Relaxed surfaces of NLaNa3Ca (P3m1)

Miller indices refer to the conventional cell with roughly a = 3.7 Å, c = 15.4 Å. A slab's termination, or an adsorbate's site, needn't be the most stable one. Unless it was free, the lattice is the bulk crystal's, which may come from another functional.

A (0001) slab (1 Ca, 1 La, 1 N and 3 Na atoms), relaxed in r2SCAN+rVV10 with the first atom held:
6
Lattice="3.615 0 0 -1.8075 3.1306 0 0 0 28.0643" pbc="T T F"
Na 0 2.087 14.172
Na 1.807 1.044 8.077
Na 0 0 11.105
Ca 1.807 1.044 17.489
N 0 0 18.849
La 0 2.087 20.212

A (0001) slab (1 Ca, 1 La, 1 N and 3 Na atoms), relaxed in r2SCAN+rVV10 with the first atom held:
6
Lattice="3.615 0 0 -1.8075 3.1306 0 0 0 28.2766" pbc="T T F"
Na 1.807 1.044 14.105
Ca 1.807 1.044 7.838
N 0 0 9.25
La 0 2.087 10.591
Na 0 0 17.22
Na 0 2.087 20.276

A (10-18) slab (7 Ca, 7 La, 7 N and 21 Na atoms), relaxed in r2SCAN+rVV10 with the first 28 atoms held:
42
Lattice="3.615 0 0 0 29.6964 0 0 0 32.2863" pbc="T T F"
Na 1.807 5.081 12.616
Ca 0 11.266 12.613
N 0 13.788 12.687
Na 0 28.679 12.755
Na 1.807 22.564 12.867
Na 0 2.441 14.299
Ca 1.807 8.625 14.295
N 1.807 11.147 14.369
La 1.807 13.625 14.373
Na 1.807 26.039 14.437
Na 0 19.923 14.549
Ca 0 5.985 15.977
Na 1.807 29.497 15.981
N 0 8.507 16.051
La 0 10.984 16.055
Na 0 23.399 16.119
Na 1.807 17.283 16.231
Ca 1.807 3.345 17.659
N 1.807 5.867 17.733
La 1.807 8.344 17.738
Na 0 26.857 17.663
Na 1.807 20.758 17.801
Na 0 14.643 17.913
Ca 0 0.705 19.341
Na 1.807 24.216 19.345
N 0 3.226 19.415
La 0 5.704 19.42
Na 0 18.118 19.483
Na 0 1.393 7.87
Na 0 4.648 9.334
Na 1.807 28.237 9.518
Na 0 7.938 10.889
Na 1.807 1.815 11.047
Ca 1.807 14.228 11.187
Na 0 25.408 11.252
Ca 1.807 27.804 20.845
N 1.807 0.506 21.008
Na 0 21.49 21.029
La 1.807 2.989 21.121
N 0 27.599 22.653
La 0 0.493 22.78
La 1.807 27.013 23.91

A (01-16) slab (6 Ca, 6 La, 6 N and 18 Na atoms), relaxed in r2SCAN+rVV10 with the first 22 atoms held:
36
Lattice="3.615 0 0 0 24.6464 0 0 0 31.8651" pbc="T T F"
N 0 4.691 12.215
Na 1.807 17.067 12.154
Na 1.807 22.294 12.448
Ca 1.807 2.978 12.62
La 0 8.737 13.901
Na 0 14.205 13.911
N 1.807 7.077 14.242
Na 0 19.453 14.181
Na 0 0.034 14.475
Ca 0 5.364 14.647
La 1.807 11.123 15.927
Na 1.807 16.591 15.938
Na 1.807 21.839 16.208
N 0 9.463 16.269
Na 1.807 2.42 16.502
Ca 1.807 7.75 16.674
La 0 13.509 17.954
Na 0 18.977 17.965
Na 0 24.225 18.234
N 1.807 11.849 18.296
Na 0 4.806 18.528
Ca 0 10.136 18.701
La 1.807 1.452 7.962
N 0 24.625 8.442
Ca 1.807 22.928 8.685
La 0 4.033 9.865
N 1.807 2.262 10.214
Na 0 19.86 10.314
Ca 0 0.631 10.768
La 1.807 6.317 11.832
Na 1.807 21.503 19.933
Na 1.807 2.126 20.309
Na 1.807 7.254 20.524
Na 0 24.019 21.958
Na 0 4.634 22.36
Na 1.807 1.882 23.974
